Relaxed surfaces of AlSb (F-43m)

Miller indices refer to the conventional cell with roughly a = 6.1 Å. A slab's termination, or an adsorbate's site, needn't be the most stable one. Unless it was free, the lattice is the bulk crystal's, which may come from another functional.

A (100) slab (10 Al and 10 Sb atoms), relaxed in r2SCAN+rVV10:
20
Lattice="6.0885 0 0 0 6.0885 0 0 0 29.5013" pbc="T T F"
Sb 1.765 1.759 8.39
Sb 4.323 4.329 8.39
Al 0 0 8.673
Al 3.044 0 10.046
Al 0 3.044 10.036
Sb 4.586 1.509 11.637
Sb 1.503 4.579 11.637
Al 0 0 13.216
Al 3.044 3.044 13.172
Sb 1.539 1.522 14.751
Sb 4.55 4.566 14.751
Al 3.044 0 16.329
Al 0 3.044 16.286
Sb 4.586 1.535 17.864
Sb 1.503 4.553 17.864
Al 0 0 19.465
Al 3.044 3.044 19.455
Al 0 3.044 20.829
Sb 1.765 1.285 21.112
Sb 4.323 4.804 21.112

A (210) slab (22 Al and 22 Sb atoms), relaxed in r2SCAN+rVV10:
44
Lattice="6.0885 0 0 0 13.6144 0 0 0 29.2558" pbc="T T F"
Sb 5.209 2.742 7.181
Sb 4.64 11.541 8.026
Al 5.834 0.33 8.237
Sb 1.24 4.574 8.302
Al 1.778 7.35 8.441
Al 0.039 9.439 9.03
Al 3.25 2.888 9.069
Sb 4.336 7.435 9.593
Sb 1.834 0.706 9.778
Al 3.291 12.131 10.297
Al 5.995 5.458 10.479
Sb 1.564 10.224 11.11
Sb 4.592 3.402 11.299
Al 0.162 1.356 11.829
Al 3.085 8.182 11.829
Sb 1.513 6.157 12.525
Sb 4.64 12.939 12.48
Al 0.068 10.914 13.207
Al 3.044 4.114 13.314
Sb 4.608 8.85 13.89
Sb 1.58 2.024 13.978
Al 3.177 0 14.628
Al 0.027 6.807 14.628
Sb 1.58 11.59 15.278
Sb 4.608 4.764 15.366
Al 3.044 9.501 15.942
Al 0.068 2.701 16.049
Sb 1.513 7.457 16.731
Sb 4.64 0.675 16.776
Al 3.085 5.433 17.427
Al 0.162 12.258 17.427
Sb 4.592 10.212 17.957
Sb 1.564 3.39 18.146
Al 5.995 8.156 18.776
Al 3.291 1.484 18.958
Sb 1.834 12.908 19.478
Sb 4.336 6.179 19.663
Al 0.039 4.176 20.226
Al 3.25 10.726 20.187
Al 1.778 6.264 20.815
Sb 1.24 9.04 20.954
Al 5.834 13.284 21.019
Sb 4.64 2.073 21.23
Sb 5.209 10.873 22.075

A (110) slab (10 Al and 10 Sb atoms), relaxed in r2SCAN+rVV10 with the first 4 atoms held:
20
Lattice="4.3052 0 0 0 6.0885 0 0 0 33.6536" pbc="T T F"
Al 0 0 15.75
Sb 2.153 1.522 15.75
Al 2.153 3.044 17.903
Sb 0 4.566 17.903
Sb 2.153 1.727 6.688
Al 0 0.455 7.503
Al 2.153 2.984 9.057
Sb 0 4.539 9.205
Sb 2.153 1.538 11.325
Al 0 6.072 11.393
Al 2.153 3.02 13.542
Sb 0 4.565 13.575
Sb 2.153 1.521 20.079
Al 0 6.064 20.112
Al 2.153 3.027 22.26
Sb 0 4.582 22.328
Sb 2.153 1.495 24.448
Al 0 6.028 24.597
Al 2.153 3.5 26.15
Sb 0 4.771 26.966
